Relaxed structures: SrSnO3/BiAl0.25Sc0.75O3 on AgNbO3(001)

Each layer is strained to the substrate's lattice, and an alloy is one ordered cell. In a superlattice, the layers' middles were held while the interfaces relaxed.

A superlattice of the two layers (Al3Bi11O72Sc8Sn13Sr13), relaxed in r2SCAN:
120
Lattice="5.555 0 0 0 5.555 0 0.0012 -0.0325 49.1866" pbc="T T T"
O 4.439 3.985 0.218
O 3.985 1.126 0.281
O 0.484 0.145 1.895
Bi 5.54 2.461 1.866
O 2.273 2.874 1.949
Bi 2.778 5.351 1.915
O 3.817 1.029 3.536
O 4.525 3.805 3.595
Sc 2.81 2.761 4
Sc 5.527 5.523 4.001
O 1.043 1.705 4.394
O 1.759 4.506 4.375
Bi 2.71 0.166 6.034
O 3.346 2.622 6.02
Bi 0.037 2.968 6.044
O 5.003 5.407 6.114
O 1.579 4.464 7.612
O 1.032 1.579 7.651
Sc 2.778 2.766 8.016
Al 0 5.544 8.016
O 3.977 1.068 8.42
O 4.523 3.954 8.381
O 0.55 0.126 9.912
Bi 5.519 2.545 9.952
O 2.208 2.892 10.003
Bi 2.834 5.352 9.987
O 3.812 1.026 11.603
O 4.509 3.824 11.59
Sc 2.778 2.761 12.024
Sc 0.001 5.538 12.024
O 1.744 4.495 12.445
O 1.047 1.697 12.459
O 3.348 2.629 14.045
Bi 2.722 0.169 14.062
Bi 0.037 2.976 14.097
O 5.006 5.395 14.136
O 1.574 4.463 15.614
O 1.019 1.593 15.701
Sc 2.807 2.769 16.026
Al 5.528 5.53 16.003
O 4.028 1.104 16.433
O 4.546 3.937 16.359
O 0.511 0.147 17.899
Bi 5.514 2.462 17.875
O 2.246 2.83 17.995
Bi 2.721 5.328 18.104
O 3.809 1.013 19.637
O 4.569 3.728 19.902
Sc 0.012 -0.013 20.003
Sc 2.71 2.74 20.022
O 1.796 4.548 20.124
O 1.024 1.699 20.439
Bi 5.392 3.009 21.926
Sr 2.684 0.149 22.097
O 3.177 2.729 22.118
O 5.271 5.327 22.11
O 1.108 1.645 23.911
O 1.704 4.451 24.056
Sn 2.784 2.757 24.186
Sn 5.54 5.533 24.176
O 3.858 1.056 24.329
O 4.467 3.841 24.403
O 0.176 0.03 26.25
Sr 0.019 2.703 26.265
O 2.597 2.708 26.253
Sr 2.767 5.493 26.256
O 3.867 4.422 28.245
O 4.476 1.652 28.283
Sn 2.769 2.727 28.328
Sn 0.014 5.51 28.326
O 1.723 1.013 28.418
O 1.062 3.794 28.379
Sr 5.544 2.723 30.406
O 2.827 2.765 30.406
Sr 2.803 5.491 30.409
O 5.503 5.513 30.406
O 3.841 1.031 32.485
O 1.063 1.684 32.483
Sn 2.779 2.746 32.484
O 4.494 3.808 32.485
O 1.717 4.461 32.483
Sn 0.001 5.523 32.484
Sr 0.002 2.746 34.572
O 2.777 2.746 34.572
O 0.003 5.523 34.572
Sr 2.778 5.523 34.572
O 1.717 1.03 36.66
O 4.494 1.684 36.658
Sn 2.779 2.746 36.659
O 1.063 3.808 36.66
O 3.841 4.461 36.658
Sn 0.001 5.523 36.659
Sr 0.001 2.746 38.747
O 2.78 2.746 38.747
Sr 2.779 5.523 38.747
O 5.555 5.523 38.747
O 1.059 1.694 40.829
Sn 2.776 2.753 40.841
O 1.723 4.472 40.826
Sn 0.006 -0.025 40.854
O 3.844 1.039 40.869
O 4.491 3.816 40.864
Sr 2.764 -0.006 42.942
O 2.705 2.75 42.937
Sr 0.02 2.777 42.94
O 0.075 5.513 42.956
O 4.501 1.699 44.948
Sn 2.791 2.757 45.016
O 3.839 4.472 44.965
Sn 5.545 -0.016 45.08
O 1.7 1.062 45.119
O 1.093 3.842 45.134
Sr 2.803 -0.006 47.116
O 2.993 2.702 47.106
Sr 5.545 2.787 47.123
O 5.347 5.512 47.184
O 1.592 4.414 48.938
O 1.077 1.556 48.968
Sn 2.742 2.738 49.12
Al 0.074 5.487 49.086
